Relaxed structures from a DFT study of W substituting for Si at the coincidence interface of Si-terminated CoSi2(111) with β-Si3N4(0001)

They can include metastable forms and reference structures, such as a clean host or a free molecule. Learned potentials proposed many of the starting structures, and made any amorphous part.

A periodic cell (Co20N32Si63W), relaxed in r2SCAN with the first 26 atoms held:
116
Lattice="7.5171 0 0 -3.7586 6.51 0 3.7586 -2.17 27.2728" pbc="T T T"
Si 3.755 2.171 0.519
Si 0.167 2.176 0.615
Si -1.964 5.275 0.615
Si 1.785 5.571 0.615
Si 9.728 -1.459 23.218
Si 5.142 -1.187 23.218
Si 7.67 2.648 23.218
N -0.004 4.341 23.22
N 2.367 0.247 23.263
N 6.115 1.931 23.263
N 2.783 4.335 23.263
N 8.937 -1.884 24.659
N 5.17 -0.29 24.659
N 8.434 2.176 24.659
Si 2.268 1.125 24.775
Si 5.404 1.406 24.775
N 3.755 2.171 24.774
Si 3.593 3.982 24.775
Si 9.295 -1.256 26.278
Si 5.535 -0.913 26.278
Si 7.711 2.172 26.278
Si 3.755 2.171 26.638
Co 7.246 -2.151 27.038
Co 9.51 0.845 27.038
Co 5.784 1.308 27.038
Co -0.004 4.341 27.212
Si 3.7 0.014 2.103
Si 5.645 3.202 2.103
Si 1.913 3.29 2.104
Si 7.511 -0.001 2.194
Co 0.045 2.182 2.869
Co 3.754 2.169 2.858
Co -1.9 5.376 2.871
Co 1.839 5.461 2.871
Si 1.891 1.061 3.645
Si 5.649 1.111 3.644
Si 3.725 4.339 3.645
Si -0.005 4.341 3.651
Si -0.004 2.168 5.177
Si 3.751 2.167 5.158
Si -1.887 5.418 5.178
Si 1.868 5.425 5.178
Co 1.876 1.086 5.928
Co 5.625 1.084 5.927
Co 3.752 4.331 5.928
Co -0.007 4.337 5.956
Si 3.747 0.003 6.706
Si 7.509 -0.003 6.714
Si 5.628 3.245 6.707
Si 1.879 3.253 6.708
Si 1.855 1.106 8.218
Si 5.617 1.054 8.217
Si -0.008 4.334 8.239
Si 3.781 4.34 8.219
Co 3.698 -0.018 9.017
Co 7.51 -0.003 9.03
Co 5.668 3.211 9.019
Co 1.889 3.305 9.018
Si 3.751 2.165 9.707
Si 0.056 2.163 9.793
Si -1.922 5.369 9.793
Si 1.846 5.479 9.793
Si 3.595 -0.02 11.292
Si 5.726 3.124 11.293
Si 1.938 3.398 11.293
W 7.512 -0.002 11.389
Co 3.751 2.167 11.957
Co 5.504 -0.86 12.167
Co 0.256 2.165 12.168
Co 5.5 5.198 12.167
Si -0.005 4.338 12.586
Si 2.015 0.936 12.921
Si 5.687 1.279 12.92
Si 3.555 4.288 12.92
Si 5.236 -1.141 14.434
Si 0.145 2.539 14.434
Si 5.878 5.107 14.434
N 2.35 0.29 14.541
N 6.081 1.892 14.54
N -0.005 4.338 14.463
N 2.829 4.323 14.541
N 5.15 -0.245 15.934
N 0.965 2.166 15.934
N 5.146 4.585 15.935
Si 2.369 1.186 15.98
Si 5.297 1.461 15.98
N 3.753 2.169 15.984
Si 3.595 3.86 15.98
Si 5.133 -1.157 17.399
N 2.354 0.226 17.421
N 6.137 1.928 17.42
Si 0.183 2.638 17.399
N -0.005 4.339 17.388
N 2.771 4.354 17.421
Si 5.945 5.027 17.399
N 5.151 -0.218 18.859
Si 2.381 1.145 18.881
Si 5.328 1.493 18.881
N 0.987 2.154 18.859
N 3.754 2.17 18.889
Si 3.553 3.871 18.881
N 5.124 4.574 18.86
Si 9.697 -1.493 20.317
Si 5.128 -1.145 20.317
N 2.358 0.218 20.34
N 6.143 1.937 20.34
Si 7.713 2.638 20.317
N -0.004 4.34 20.312
N 2.762 4.355 20.34
N 5.157 -0.226 21.779
Si 2.376 1.158 21.799
Si 5.321 1.483 21.799
N 0.978 2.154 21.779
N 3.755 2.171 21.812
Si 3.567 3.871 21.799
N 5.129 4.583 21.779

A periodic cell (Co20N32Si63W), relaxed in r2SCAN with the first 26 atoms held:
116
Lattice="7.5171 0 0 -3.7586 6.51 0 3.7586 -2.17 27.2728" pbc="T T T"
Si 3.755 2.171 0.519
Si 0.167 2.176 0.615
Si -1.964 5.275 0.615
Si 1.785 5.571 0.615
Si 9.728 -1.459 23.218
Si 5.142 -1.187 23.218
Si 7.67 2.648 23.218
N -0.004 4.341 23.22
N 2.367 0.247 23.263
N 6.115 1.931 23.263
N 2.783 4.335 23.263
N 8.937 -1.884 24.659
N 5.17 -0.29 24.659
N 8.434 2.176 24.659
Si 2.268 1.125 24.775
Si 5.404 1.406 24.775
N 3.755 2.171 24.774
Si 3.593 3.982 24.775
Si 9.295 -1.256 26.278
Si 5.535 -0.913 26.278
Si 7.711 2.172 26.278
Si 3.755 2.171 26.638
Co 7.246 -2.151 27.038
Co 9.51 0.845 27.038
Co 5.784 1.308 27.038
Co -0.004 4.341 27.212
Si 3.69 0.015 2.097
Si 5.635 3.199 2.1
Si 1.908 3.289 2.101
Si 7.501 -0.002 2.193
Co 0.036 2.176 2.864
Co 3.746 2.168 2.867
Co -1.915 5.378 2.864
Co 1.832 5.463 2.862
Si 1.881 1.062 3.646
Si 5.635 1.11 3.642
Si -0.019 4.34 3.623
Si 3.713 4.338 3.636
Si -0.025 2.161 5.17
Si 3.733 2.163 5.173
Si -1.913 5.421 5.167
Si 1.847 5.425 5.16
Co 1.852 1.085 5.937
Co 5.613 1.074 5.93
Co -0.035 4.335 5.906
Co 3.728 4.339 5.917
Si 3.726 -0.009 6.684
Si 7.488 -0.006 6.71
Si 5.606 3.248 6.695
Si 1.845 3.266 6.675
Si 1.817 1.129 8.217
Si 5.585 1.055 8.216
Si -0.072 4.333 8.203
Si 3.747 4.349 8.204
Co 3.654 -0.025 8.983
Co 7.504 -0.001 9.029
Co 5.607 3.203 9.015
Co 1.835 3.337 8.971
Si 3.672 2.157 9.687
Si 0.018 2.162 9.793
Si -1.948 5.368 9.795
Si 1.834 5.522 9.774
Si 1.892 3.482 11.202
Si 3.564 0.021 11.26
Si 7.512 0.014 11.384
W 5.551 3.08 11.364
Co 3.495 2.175 11.965
Co 5.511 -0.842 12.127
Co 0.305 2.173 12.17
Co 5.487 5.218 12.166
Si 0 4.366 12.557
Si 3.538 4.313 12.88
Si 1.928 0.817 12.968
Si 5.727 1.21 12.983
Si 5.26 -1.119 14.421
Si 0.19 2.537 14.435
N 0.013 4.35 14.422
Si 5.889 5.112 14.44
N 2.864 4.36 14.527
N 2.358 0.283 14.585
N 6.149 1.842 14.577
N 5.148 -0.25 15.939
N 1.005 2.2 15.946
N 5.172 4.571 15.935
Si 2.394 1.2 16.002
Si 5.325 1.452 16
N 3.785 2.175 15.974
Si 3.613 3.866 15.971
Si 5.145 -1.159 17.401
N 2.364 0.23 17.432
N 6.162 1.921 17.434
Si 0.202 2.643 17.408
N 0.006 4.341 17.394
N 2.787 4.357 17.414
Si 5.958 5.03 17.403
N 5.161 -0.22 18.86
Si 2.392 1.147 18.892
Si 5.341 1.491 18.888
N 1.003 2.16 18.868
N 3.767 2.17 18.888
Si 3.564 3.872 18.879
N 5.133 4.575 18.86
Si 9.703 -1.492 20.32
Si 5.134 -1.146 20.318
N 2.365 0.218 20.346
N 6.151 1.936 20.345
Si 7.721 2.64 20.322
N 0.001 4.341 20.314
N 2.769 4.354 20.337
N 5.161 -0.227 21.778
Si 2.379 1.159 21.803
Si 5.324 1.482 21.801
N 0.983 2.156 21.782
N 3.758 2.171 21.811
Si 3.569 3.871 21.8
N 5.131 4.583 21.778

A periodic cell (Co20N32Si63W), relaxed in r2SCAN with the first 26 atoms held:
116
Lattice="7.5171 0 0 -3.7586 6.51 0 3.7586 -2.17 27.2728" pbc="T T T"
Si 3.755 2.171 0.519
Si 0.167 2.176 0.615
Si -1.964 5.275 0.615
Si 1.785 5.571 0.615
Si 9.728 -1.459 23.218
Si 5.142 -1.187 23.218
Si 7.67 2.648 23.218
N -0.004 4.341 23.22
N 2.367 0.247 23.263
N 6.115 1.931 23.263
N 2.783 4.335 23.263
N 8.937 -1.884 24.659
N 5.17 -0.29 24.659
N 8.434 2.176 24.659
Si 2.268 1.125 24.775
Si 5.404 1.406 24.775
N 3.755 2.171 24.774
Si 3.593 3.982 24.775
Si 9.295 -1.256 26.278
Si 5.535 -0.913 26.278
Si 7.711 2.172 26.278
Si 3.755 2.171 26.638
Co 7.246 -2.151 27.038
Co 9.51 0.845 27.038
Co 5.784 1.308 27.038
Co -0.004 4.341 27.212
Si 3.696 0.019 2.098
Si 5.637 3.203 2.097
Si 1.91 3.291 2.099
Si 7.504 0 2.193
Co 0.039 2.18 2.86
Co 3.749 2.172 2.863
Co -1.911 5.38 2.862
Co 1.837 5.465 2.867
Si 1.886 1.064 3.637
Si 5.641 1.114 3.642
Si -0.013 4.342 3.625
Si 3.719 4.34 3.643
Si -0.013 2.17 5.162
Si 3.74 2.172 5.163
Si -1.903 5.421 5.162
Si 1.859 5.433 5.168
Co 1.861 1.082 5.92
Co 5.622 1.092 5.927
Co -0.024 4.341 5.913
Co 3.74 4.343 5.931
Si 3.738 0.002 6.672
Si 7.498 0.002 6.701
Si 1.858 3.257 6.668
Si 5.619 3.256 6.694
Si 1.83 1.106 8.21
Si 5.608 1.066 8.218
Si -0.043 4.332 8.205
Si 3.752 4.339 8.228
Co 3.699 -0.015 8.958
Co 7.494 -0.003 9.01
Co 5.633 3.228 9.005
Co 1.847 3.299 8.953
Si 3.722 2.156 9.679
Si 0 2.154 9.77
Si -1.914 5.409 9.764
Si 1.837 5.476 9.757
Si 1.882 3.315 11.174
Si 3.645 -0.003 11.251
Si 7.526 0.002 11.329
Si 5.63 3.159 11.276
Co 3.688 2.171 11.953
Co 5.571 -0.944 12.126
Co 0.179 2.135 12.103
Co 5.544 5.276 12.094
Si -0.008 4.322 12.506
Si 2.002 0.954 12.896
Si 5.611 1.254 12.867
W 3.58 4.275 12.89
Si 0.115 2.483 14.379
N -0.033 4.316 14.37
Si 5.834 5.092 14.436
Si 1.465 5.342 14.43
N 2.324 0.273 14.524
N 6.05 1.835 14.507
N 2.805 4.289 14.659
N 5.131 -0.275 15.931
N 0.942 2.153 15.904
Si 2.347 1.169 15.967
Si 5.286 1.429 15.97
N 3.744 2.139 16.009
N 5.155 4.559 15.965
Si 3.612 3.827 16.058
Si 5.134 -1.176 17.407
N 2.341 0.216 17.419
N 6.133 1.904 17.407
Si 0.176 2.619 17.382
N -0.002 4.322 17.386
Si 5.953 5.018 17.418
N 2.773 4.342 17.466
N 0.983 2.144 18.849
N 5.145 -0.228 18.86
Si 2.378 1.139 18.878
Si 5.327 1.482 18.878
N 3.754 2.161 18.9
Si 3.559 3.862 18.914
N 5.131 4.56 18.875
Si 9.703 -1.497 20.326
Si 5.128 -1.149 20.322
N 2.357 0.215 20.341
N 6.144 1.929 20.335
Si 7.714 2.632 20.312
N -0.001 4.334 20.314
N 2.763 4.353 20.357
N 5.155 -0.226 21.779
Si 2.376 1.157 21.799
Si 5.322 1.481 21.798
N 0.977 2.151 21.776
N 3.756 2.168 21.814
Si 3.57 3.867 21.809
N 5.132 4.578 21.783

A periodic cell (Co20N32Si63W), relaxed in r2SCAN with the first 26 atoms held:
116
Lattice="7.5171 0 0 -3.7586 6.51 0 3.7586 -2.17 27.2728" pbc="T T T"
Si 3.755 2.171 0.519
Si 0.167 2.176 0.615
Si -1.964 5.275 0.615
Si 1.785 5.571 0.615
Si 9.728 -1.459 23.218
Si 5.142 -1.187 23.218
Si 7.67 2.648 23.218
N -0.004 4.341 23.22
N 2.367 0.247 23.263
N 6.115 1.931 23.263
N 2.783 4.335 23.263
N 8.937 -1.884 24.659
N 5.17 -0.29 24.659
N 8.434 2.176 24.659
Si 2.268 1.125 24.775
Si 5.404 1.406 24.775
N 3.755 2.171 24.774
Si 3.593 3.982 24.775
Si 9.295 -1.256 26.278
Si 5.535 -0.913 26.278
Si 7.711 2.172 26.278
Si 3.755 2.171 26.638
Co 7.246 -2.151 27.038
Co 9.51 0.845 27.038
Co 5.784 1.308 27.038
Co -0.004 4.341 27.212
Si 3.703 0.014 2.103
Si 5.644 3.203 2.104
Si 1.915 3.289 2.104
Si 7.512 -0.001 2.198
Co 0.045 2.176 2.867
Co 3.756 2.169 2.865
Co -1.903 5.379 2.869
Co 1.846 5.464 2.869
Si -0.003 4.34 3.636
Si 1.894 1.061 3.655
Si 5.648 1.112 3.656
Si 3.727 4.338 3.656
Si 0.005 2.162 5.168
Si 3.756 2.168 5.165
Si -1.891 5.42 5.168
Si 1.879 5.433 5.168
Co -0.003 4.337 5.926
Co 1.884 1.083 5.951
Co 5.632 1.09 5.952
Co 3.752 4.331 5.953
Si 3.755 0.011 6.713
Si 7.514 -0.002 6.704
Si 1.887 3.246 6.714
Si 5.624 3.246 6.716
Si -0.003 4.338 8.116
Si 1.897 1.107 8.231
Si 5.605 1.09 8.231
Si 3.768 4.308 8.232
Co 7.516 -0.001 9.014
Co 1.875 3.281 9.05
Co 3.734 -0.017 9.05
Co 5.661 3.242 9.054
Si 0.019 2.039 9.731
Si -2.004 5.471 9.731
Si 1.981 5.505 9.725
Si 3.756 2.169 9.758
W -0.001 4.34 10.641
Si 7.512 -0.002 11.441
Si 3.593 0.093 11.47
Si 5.632 3.073 11.473
Si 2.035 3.337 11.473
Co 3.756 2.167 12.022
Co 5.563 -0.877 12.134
Co 0.211 2.121 12.136
Co 5.484 5.261 12.135
Si 1.907 0.939 12.974
Si 5.742 1.185 12.974
Si 3.611 4.382 12.971
Si 0.142 2.611 14.42
Si -1.573 5.08 14.42
Si 1.423 5.331 14.421
N 2.321 0.287 14.546
N 6.104 1.869 14.546
N -0.003 4.341 14.465
N 2.842 4.356 14.545
N 5.128 -0.252 15.924
N 0.971 2.194 15.924
N 5.168 4.571 15.923
Si 2.359 1.195 15.981
Si 5.299 1.449 15.981
N 3.755 2.171 15.968
Si 3.609 3.869 15.98
Si 5.131 -1.156 17.394
N 2.347 0.229 17.418
N 6.141 1.922 17.418
Si 0.186 2.643 17.394
N -0.003 4.341 17.421
N 2.778 4.362 17.417
Si 5.949 5.026 17.394
N 5.152 -0.217 18.858
Si 2.381 1.146 18.878
Si 5.33 1.493 18.878
N 0.989 2.155 18.858
N 3.755 2.171 18.886
Si 3.555 3.874 18.878
N 5.124 4.575 18.858
Si 9.698 -1.493 20.315
Si 5.128 -1.144 20.315
N 2.36 0.219 20.339
N 6.143 1.938 20.339
Si 7.715 2.64 20.315
N -0.004 4.341 20.321
N 2.762 4.355 20.339
N 5.159 -0.226 21.78
Si 2.376 1.158 21.796
Si 5.322 1.483 21.796
N 0.977 2.154 21.78
N 3.755 2.171 21.814
Si 3.567 3.872 21.796
N 5.129 4.585 21.78

A slab (Co20N32Si63W), relaxed in r2SCAN with the first 26 atoms held:
116
Lattice="7.5171 0 0 -3.7586 6.51 0 0 0 38.84" pbc="T T F"
Si 0.153 2.648 15.513
N -0.004 4.341 15.516
Si -1.548 5.051 15.513
Si 1.383 5.323 15.513
N 2.367 0.247 15.559
N 6.115 1.93 15.559
N 2.783 4.335 15.559
N 0.917 2.176 16.954
N -2.339 4.626 16.954
N 1.41 6.22 16.954
Si 2.268 1.125 17.071
Si 5.404 1.406 17.071
N 3.755 2.171 17.07
Si 3.593 3.981 17.071
Si 0.194 2.171 18.574
Si -1.982 5.254 18.574
Si 1.775 5.597 18.574
Si 3.755 2.171 18.934
Co 1.993 0.845 19.334
Co 5.784 1.308 19.334
Co 3.487 4.359 19.334
Co -0.004 4.341 19.508
Si 7.513 0.001 20.088
Si 3.926 0.006 20.184
Si 1.795 3.105 20.184
Si 5.544 3.401 20.184
N -0.004 4.341 6.496
N 2.316 0.265 6.724
N 6.125 1.878 6.724
N 2.823 4.369 6.724
Si -0.029 2.67 6.977
Si -1.438 5.198 6.977
Si 1.456 5.154 6.977
Si 2.369 1.163 8.144
Si 5.32 1.474 8.144
Si 3.575 3.875 8.144
N 3.755 2.171 8.186
N 1.012 2.252 8.244
N -2.321 4.505 8.244
N 1.297 6.265 8.243
N 2.314 0.241 9.672
N 6.146 1.888 9.672
Si 0.178 2.627 9.723
N -0.004 4.341 9.678
N 2.804 4.383 9.672
Si -1.579 5.04 9.723
Si 1.389 5.355 9.723
Si 2.382 1.146 11.143
Si 5.329 1.494 11.143
N 3.755 2.171 11.148
Si 3.554 3.872 11.143
N 0.991 2.162 11.164
N -2.388 4.568 11.164
N 1.386 6.292 11.164
N 2.36 0.224 12.618
N 6.138 1.936 12.618
Si 0.192 2.638 12.618
N -0.004 4.341 12.608
N 2.766 4.352 12.618
Si -1.576 5.023 12.618
Si 1.374 5.361 12.618
Si 2.376 1.156 14.087
Si 5.322 1.484 14.086
N 0.976 2.151 14.074
N 3.755 2.171 14.098
Si 3.566 3.872 14.087
N -2.389 4.587 14.074
N 1.402 6.284 14.074
Si 1.886 1.031 21.671
Si 5.674 1.133 21.675
Si 3.698 4.362 21.676
Si -0.008 4.347 21.768
Co 3.806 0.015 22.446
Co 7.51 0.005 22.443
Co 1.853 3.206 22.44
Co 5.598 3.304 22.451
Si -0.039 2.171 23.231
Si 3.753 2.175 23.224
Si 1.891 5.398 23.213
Si -1.871 5.457 23.232
Si -0.003 0.011 24.752
Si 3.754 0.011 24.755
Si 1.865 3.247 24.752
Si 5.623 3.27 24.769
Co -0.017 2.176 25.527
Co 3.748 2.178 25.529
Co -1.885 5.44 25.529
Co 1.876 5.426 25.49
Si 1.867 1.095 26.298
Si 5.629 1.073 26.307
Si 0.007 4.356 26.311
Si 3.739 4.357 26.307
Si 0.001 2.17 27.822
Si 3.731 2.17 27.827
Si 1.87 5.435 27.808
Si -1.89 5.455 27.823
Co 1.867 1.095 28.602
Co 5.624 1.092 28.62
Co 3.745 4.35 28.619
Co -0.007 4.351 28.62
Si 3.751 0.003 29.404
Si 7.5 0.004 29.402
Si 1.868 3.269 29.405
W 5.628 3.267 29.447
Si 1.867 1.095 30.9
Si 5.625 1.064 30.965
Si 0.015 4.364 30.966
Si 3.719 4.364 30.966
Co 3.742 0.013 31.704
Co 7.509 0.013 31.702
Co 1.868 3.261 31.705
Co 5.626 3.265 31.763
Si -0.012 2.184 32.384
Si 3.747 2.184 32.383
Si -1.892 5.437 32.384
Si 1.867 5.439 32.398

A slab (Co20N32Si63W), relaxed in r2SCAN with the first 26 atoms held:
116
Lattice="7.5171 0 0 -3.7586 6.51 0 0 0 38.84" pbc="T T F"
Si 0.153 2.648 15.513
N -0.004 4.341 15.516
Si -1.548 5.051 15.513
Si 1.383 5.323 15.513
N 2.367 0.247 15.559
N 6.115 1.93 15.559
N 2.783 4.335 15.559
N 0.917 2.176 16.954
N -2.339 4.626 16.954
N 1.41 6.22 16.954
Si 2.268 1.125 17.071
Si 5.404 1.406 17.071
N 3.755 2.171 17.07
Si 3.593 3.981 17.071
Si 0.194 2.171 18.574
Si -1.982 5.254 18.574
Si 1.775 5.597 18.574
Si 3.755 2.171 18.934
Co 1.993 0.845 19.334
Co 5.784 1.308 19.334
Co 3.487 4.359 19.334
Co -0.004 4.341 19.508
Si 7.513 0.001 20.088
Si 3.926 0.006 20.184
Si 1.795 3.105 20.184
Si 5.544 3.401 20.184
N -0.003 4.341 6.495
N 2.317 0.265 6.723
N 6.126 1.878 6.723
N 2.824 4.37 6.723
Si -0.029 2.67 6.977
Si -1.437 5.198 6.977
Si 1.456 5.154 6.976
Si 2.369 1.163 8.143
Si 5.321 1.474 8.143
Si 3.576 3.875 8.143
N 3.755 2.171 8.185
N 1.013 2.252 8.243
N -2.32 4.505 8.243
N 1.298 6.265 8.243
N 2.315 0.242 9.671
N 6.146 1.888 9.671
Si 0.178 2.627 9.723
N -0.003 4.341 9.677
N 2.804 4.383 9.671
Si -1.578 5.04 9.723
Si 1.39 5.355 9.723
Si 2.382 1.146 11.143
Si 5.329 1.494 11.143
N 3.755 2.171 11.147
Si 3.554 3.872 11.143
N 0.992 2.162 11.164
N -2.388 4.569 11.164
N 1.386 6.292 11.163
N 2.36 0.224 12.618
N 6.138 1.936 12.618
Si 0.192 2.638 12.617
N -0.004 4.341 12.608
N 2.767 4.352 12.618
Si -1.576 5.023 12.617
Si 1.374 5.362 12.617
Si 2.377 1.156 14.086
Si 5.323 1.484 14.086
N 0.976 2.151 14.074
N 3.755 2.171 14.098
Si 3.566 3.872 14.086
N -2.389 4.587 14.074
N 1.403 6.284 14.074
Si 1.886 1.032 21.673
Si 5.676 1.134 21.672
Si 3.697 4.363 21.672
Si -0.006 4.348 21.767
Co 3.808 0.016 22.447
Co 7.511 0.005 22.444
Co 1.854 3.207 22.444
Co 5.597 3.305 22.447
Si -0.039 2.174 23.227
Si 3.754 2.176 23.221
Si 1.89 5.401 23.225
Si -1.869 5.459 23.227
Si -0.007 0.013 24.754
Si 3.761 0.014 24.76
Si 1.867 3.258 24.759
Si 5.625 3.276 24.761
Co -0.016 2.183 25.513
Co 3.751 2.183 25.522
Co -1.883 5.447 25.513
Co 1.876 5.43 25.51
Si 1.864 1.099 26.296
Si 5.635 1.09 26.296
Si -0.007 4.354 26.32
Si 3.755 4.36 26.295
Si -0.01 2.187 27.816
Si 3.749 2.188 27.816
Si -1.884 5.442 27.817
Si 1.871 5.439 27.815
Co 1.875 1.105 28.597
Co 5.623 1.102 28.598
Co -0.008 4.355 28.644
Co 3.753 4.352 28.597
Si -0.008 0.015 29.4
Si 3.749 0.023 29.385
Si 1.882 3.267 29.384
Si 5.621 3.265 29.386
Si 1.892 1.115 30.9
Si 5.607 1.115 30.901
Si 3.751 4.332 30.899
W -0.007 4.354 31.037
Co -0.008 0.018 31.708
Co 3.749 0.038 31.712
Co 1.893 3.261 31.714
Co 5.609 3.261 31.714
Si -0.008 2.119 32.364
Si 3.752 2.182 32.408
Si -1.946 5.477 32.358
Si 1.929 5.478 32.358

A slab (Co20N32Si63W), relaxed in r2SCAN with the first 26 atoms held:
116
Lattice="7.5171 0 0 -3.7586 6.51 0 0 0 38.84" pbc="T T F"
Si 0.153 2.648 15.513
N -0.004 4.341 15.516
Si -1.548 5.051 15.513
Si 1.383 5.323 15.513
N 2.367 0.247 15.559
N 6.115 1.93 15.559
N 2.783 4.335 15.559
N 0.917 2.176 16.954
N -2.339 4.626 16.954
N 1.41 6.22 16.954
Si 2.268 1.125 17.071
Si 5.404 1.406 17.071
N 3.755 2.171 17.07
Si 3.593 3.981 17.071
Si 0.194 2.171 18.574
Si -1.982 5.254 18.574
Si 1.775 5.597 18.574
Si 3.755 2.171 18.934
Co 1.993 0.845 19.334
Co 5.784 1.308 19.334
Co 3.487 4.359 19.334
Co -0.004 4.341 19.508
Si 7.513 0.001 20.088
Si 3.926 0.006 20.184
Si 1.795 3.105 20.184
Si 5.544 3.401 20.184
N -0.004 4.341 6.497
N 2.316 0.265 6.725
N 6.125 1.878 6.725
N 2.824 4.37 6.725
Si -0.029 2.67 6.978
Si -1.438 5.198 6.978
Si 1.456 5.154 6.978
Si 2.369 1.163 8.145
Si 5.321 1.474 8.145
Si 3.575 3.875 8.145
N 3.755 2.171 8.187
N 1.012 2.252 8.245
N -2.32 4.505 8.245
N 1.297 6.265 8.245
N 2.315 0.242 9.673
N 6.146 1.889 9.673
Si 0.178 2.627 9.724
N -0.004 4.341 9.68
N 2.804 4.382 9.673
Si -1.578 5.04 9.724
Si 1.39 5.355 9.724
Si 2.382 1.146 11.144
Si 5.329 1.494 11.144
N 3.755 2.171 11.149
Si 3.554 3.872 11.144
N 0.991 2.161 11.165
N -2.389 4.569 11.165
N 1.386 6.292 11.165
N 2.36 0.224 12.619
N 6.138 1.937 12.619
Si 0.191 2.638 12.618
N -0.004 4.341 12.609
N 2.766 4.352 12.619
Si -1.576 5.023 12.618
Si 1.374 5.361 12.618
Si 2.377 1.156 14.087
Si 5.322 1.484 14.087
N 0.976 2.151 14.074
N 3.755 2.171 14.099
Si 3.566 3.872 14.087
N -2.39 4.587 14.074
N 1.403 6.284 14.074
Si 1.884 1.03 21.674
Si 5.676 1.128 21.671
Si 3.699 4.358 21.676
Si -0.005 4.341 21.767
Co 3.806 0.009 22.437
Co 7.51 0.001 22.448
Co 1.854 3.204 22.447
Co 5.601 3.299 22.448
Si -0.037 2.166 23.231
Si 3.755 2.168 23.22
Si 1.891 5.398 23.227
Si -1.871 5.454 23.227
Si 3.761 0 24.743
Si 1.871 3.247 24.756
Si 5.621 3.265 24.755
Si 3.751 6.507 24.754
Co -0.016 2.169 25.529
Co 3.751 2.157 25.521
Co -1.873 5.439 25.522
Co 1.866 5.423 25.521
Si 1.881 1.082 26.312
Si 5.619 1.073 26.31
Si 3.755 4.34 26.255
Si -0.007 4.352 26.314
Si -0.011 2.17 27.746
Si 3.75 2.13 27.804
Si -1.855 5.442 27.803
Si 1.841 5.438 27.802
Co 3.753 4.332 28.545
Co 1.871 1.084 28.66
Co 5.628 1.08 28.66
Co -0.008 4.336 28.664
Si 1.979 3.314 29.292
Si 5.523 3.312 29.292
Si 3.751 6.379 29.286
Si -0.009 6.505 29.449
W -0.009 2.159 30.327
Si 3.751 4.337 30.898
Si 2.021 1.003 31.074
Si 5.479 1.001 31.073
Si -0.007 4.501 31.07
Co 1.901 3.27 31.616
Co 5.601 3.269 31.616
Co 3.75 6.478 31.609
Co -0.009 6.503 31.972
Si 3.751 2.267 32.439
Si -1.978 5.374 32.435
Si 1.961 5.374 32.435
